Relaxed structures: P21/m ZrS3(001) on Pnma K2SO4(010)

4 cells of ZrS3(001) on 1 of K2SO4(010), with [010] along [100]; the film is strained by +1.4% and −3.5% in the plane and +0.4% along its normal. The learned potential PET-MAD placed the film on the substrate, for up to three pairs of terminations. DFT then relaxed up to 6 Å on each side of the interface, with the rest of the substrate held and the rest of the film rigid, and the same atoms of each slab alone.

The interface (28 K, 56 O, 86 S and 24 Zr atoms), relaxed in r2SCAN+rVV10:
194
Lattice="7.3753 0 0 0 9.9218 0 0 0 60.48" pbc="T T F"
O 2.382 1.346 7.484
O 6.072 3.616 7.482
K 4.981 1.244 8.485
K 1.297 3.714 8.491
O 0.308 0.713 8.612
S 1.793 0.662 8.64
O 3.998 4.25 8.607
S 5.483 4.301 8.638
O 5.931 5.722 8.691
O 2.242 9.162 8.694
K 3.595 6.927 8.812
K 7.28 7.959 8.816
O 2.264 1.343 9.891
O 5.953 3.622 9.89
O 1.419 6.358 10.236
O 5.102 8.534 10.234
O 5.206 0.654 11.513
K 0.122 1.996 11.477
K 3.811 2.965 11.478
O 1.518 4.308 11.505
S 1.961 5.723 11.468
O 3.436 5.821 11.465
K 6.139 5.846 11.529
K 2.447 9.035 11.529
O 7.12 9.058 11.464
S 5.646 9.16 11.47
O 1.419 6.425 12.66
O 5.104 8.455 12.66
O 2.238 1.477 13.14
O 5.925 3.484 13.14
O 0.246 0.832 14.348
S 1.719 0.795 14.348
K 4.94 0.895 14.348
K 1.252 4.066 14.348
O 3.933 4.128 14.348
S 5.407 4.166 14.348
O 5.897 5.567 14.348
K 3.598 6.963 14.348
K 7.286 7.92 14.348
O 2.209 9.316 14.348
O 2.238 1.477 15.556
O 5.925 3.484 15.556
O 1.45 6.438 15.978
O 5.138 8.445 15.978
O 5.166 0.606 17.186
K 0.09 2.002 17.186
K 3.777 2.959 17.186
O 1.478 4.355 17.186
S 1.969 5.756 17.186
O 3.442 5.793 17.186
K 6.123 5.856 17.186
K 2.436 9.027 17.186
S 5.656 9.127 17.186
O 7.13 9.089 17.186
O 1.45 6.438 18.394
O 5.138 8.445 18.394
O 2.238 1.477 18.816
O 5.925 3.484 18.816
O 0.246 0.832 20.024
S 1.719 0.795 20.024
K 4.94 0.895 20.024
K 1.252 4.066 20.024
O 3.933 4.128 20.024
S 5.407 4.166 20.024
O 5.897 5.567 20.024
K 3.598 6.963 20.024
K 7.286 7.92 20.024
O 2.209 9.316 20.024
O 2.238 1.477 21.232
O 5.925 3.484 21.232
O 1.423 6.442 21.724
O 5.102 8.445 21.728
K 6.144 5.881 22.827
O 5.209 0.641 22.88
K 0.115 1.993 22.875
K 3.799 2.954 22.872
O 1.524 4.322 22.874
S 1.977 5.735 22.909
O 3.451 5.825 22.893
K 2.45 9.012 22.854
O 7.126 9.047 22.909
S 5.651 9.147 22.917
O 1.455 6.368 24.152
O 5.118 8.517 24.156
O 2.255 1.326 24.426
O 5.946 3.635 24.37
S 5.479 4.272 25.639
O 5.931 5.692 25.646
K 7.296 7.93 25.617
O 0.29 0.717 25.703
S 1.774 0.69 25.695
O 3.996 4.216 25.683
K 3.607 6.941 25.652
O 2.25 9.197 25.717
K 4.974 1.175 25.809
K 1.308 3.795 25.753
O 2.337 1.438 26.826
O 6.074 3.539 26.765
S 0.512 7.711 29.039
S 4.206 7.718 29.029
S 0.51 2.745 29.12
S 4.178 2.763 29.099
S 0.527 4.812 29.051
S 4.189 4.824 29.075
S 0.509 9.787 29.066
S 4.213 9.794 29.057
Zr 2.354 3.793 30.636
Zr 6.036 3.798 30.612
Zr 6.049 8.749 30.618
Zr 2.355 8.756 30.607
S 2.356 1.306 31.589
S 6.042 1.31 31.586
S 2.355 6.281 31.586
S 6.043 6.276 31.584
S 0.502 3.796 32.497
S 4.204 3.793 32.5
S 0.517 8.753 32.478
S 4.197 8.754 32.475
Zr 0.511 1.313 33.454
Zr 4.199 1.313 33.454
Zr 0.511 6.274 33.454
Zr 4.199 6.274 33.454
S 2.361 0.286 35.009
S 6.049 0.286 35.009
S 2.35 2.347 35.002
S 6.037 2.347 35.002
S 2.361 5.247 35.009
S 6.049 5.247 35.009
S 2.35 7.308 35.002
S 6.037 7.308 35.002
S 0.514 3.89 38.048
S 4.202 3.89 38.048
S 0.514 8.851 38.048
S 4.202 8.851 38.048
S 0.509 0.989 38.063
S 4.196 0.989 38.063
S 0.509 5.95 38.063
S 4.196 5.95 38.063
Zr 2.355 4.916 39.606
Zr 6.043 4.916 39.606
Zr 2.355 9.877 39.606
Zr 6.043 9.877 39.606
S 2.354 2.436 40.566
S 6.042 2.436 40.566
S 2.354 7.397 40.566
S 6.042 7.397 40.566
S 0.511 4.917 41.473
S 4.199 4.917 41.473
S 0.511 9.878 41.473
S 4.199 9.878 41.473
Zr 0.511 2.437 42.433
Zr 4.199 2.437 42.433
Zr 0.511 7.398 42.433
Zr 4.199 7.398 42.433
S 2.361 1.411 43.988
S 6.049 1.411 43.988
S 2.35 3.471 43.98
S 6.037 3.471 43.98
S 2.361 6.372 43.988
S 6.049 6.372 43.988
S 2.35 8.432 43.98
S 6.037 8.432 43.98
S 0.514 0.053 47.027
S 4.202 0.053 47.027
S 0.509 2.114 47.042
S 4.196 2.114 47.042
S 0.514 5.014 47.027
S 4.202 5.014 47.027
S 0.509 7.074 47.042
S 4.196 7.074 47.042
Zr 2.355 1.08 48.585
Zr 6.043 1.08 48.585
Zr 2.355 6.041 48.585
Zr 6.043 6.041 48.585
S 2.354 3.559 49.556
S 6.042 3.559 49.556
S 2.354 8.52 49.556
S 6.042 8.52 49.556
S 0.511 1.081 50.442
S 4.198 1.081 50.442
S 0.511 6.042 50.442
S 4.198 6.042 50.442
Zr 0.51 3.562 51.417
Zr 4.198 3.562 51.417
Zr 0.51 8.523 51.417
Zr 4.198 8.523 51.417
S 2.357 2.535 52.976
S 6.044 2.535 52.976
S 2.35 4.593 52.966
S 6.038 4.593 52.966
S 2.357 7.496 52.976
S 6.044 7.496 52.976
S 2.35 9.554 52.966
S 6.038 9.554 52.966

The strained slab of P21/m ZrS3(001) alone (72 S and 24 Zr atoms), relaxed in r2SCAN+rVV10:
96
Lattice="7.3753 0 0 0 9.9218 0 0 0 38.4" pbc="T T F"
S 0.507 2.751 7.241
S 4.194 2.751 7.241
S 0.505 4.821 7.248
S 4.192 4.821 7.248
S 0.507 7.712 7.241
S 4.194 7.712 7.241
S 0.505 9.782 7.248
S 4.192 9.782 7.248
Zr 2.35 3.783 8.798
Zr 6.037 3.783 8.798
Zr 2.35 8.744 8.798
Zr 6.037 8.744 8.798
S 2.35 1.303 9.766
S 6.037 1.303 9.766
S 2.35 6.264 9.766
S 6.037 6.264 9.766
S 0.506 3.783 10.666
S 4.194 3.783 10.666
S 0.506 8.743 10.666
S 4.194 8.743 10.666
Zr 0.506 1.302 11.634
Zr 4.194 1.302 11.634
Zr 0.506 6.263 11.634
Zr 4.194 6.263 11.634
S 2.356 0.276 13.189
S 6.043 0.276 13.189
S 2.345 2.336 13.181
S 6.032 2.336 13.181
S 2.356 5.237 13.189
S 6.043 5.237 13.189
S 2.345 7.297 13.181
S 6.032 7.297 13.181
S 0.504 0.979 16.243
S 4.191 0.979 16.243
S 0.509 3.879 16.227
S 4.197 3.879 16.227
S 0.504 5.939 16.243
S 4.191 5.939 16.243
S 0.509 8.84 16.227
S 4.197 8.84 16.227
Zr 2.35 4.906 17.786
Zr 6.038 4.906 17.786
Zr 2.35 9.867 17.786
Zr 6.038 9.867 17.786
S 2.349 2.425 18.746
S 6.037 2.425 18.746
S 2.349 7.386 18.746
S 6.037 7.386 18.746
S 0.506 4.907 19.652
S 4.194 4.907 19.652
S 0.506 9.868 19.652
S 4.194 9.868 19.652
Zr 0.506 2.427 20.613
Zr 4.194 2.427 20.613
Zr 0.506 7.388 20.613
Zr 4.194 7.388 20.613
S 2.356 1.4 22.168
S 6.043 1.4 22.168
S 2.345 3.461 22.16
S 6.032 3.461 22.16
S 2.356 6.361 22.168
S 6.043 6.361 22.168
S 2.345 8.422 22.16
S 6.032 8.422 22.16
S 0.509 0.043 25.206
S 4.197 0.043 25.206
S 0.504 2.103 25.221
S 4.191 2.103 25.221
S 0.509 5.004 25.206
S 4.197 5.004 25.206
S 0.504 7.064 25.221
S 4.191 7.064 25.221
Zr 2.35 1.069 26.765
Zr 6.038 1.069 26.765
Zr 2.35 6.03 26.765
Zr 6.038 6.03 26.765
S 2.349 3.548 27.736
S 6.037 3.548 27.736
S 2.349 8.509 27.736
S 6.037 8.509 27.736
S 0.506 1.071 28.621
S 4.193 1.071 28.621
S 0.506 6.032 28.621
S 4.193 6.032 28.621
Zr 0.505 3.552 29.597
Zr 4.193 3.552 29.597
Zr 0.505 8.513 29.597
Zr 4.193 8.513 29.597
S 2.345 4.583 31.146
S 6.033 4.583 31.146
S 2.345 9.544 31.146
S 6.033 9.544 31.146
S 2.352 2.524 31.156
S 6.039 2.524 31.156
S 2.352 7.485 31.156
S 6.039 7.485 31.156
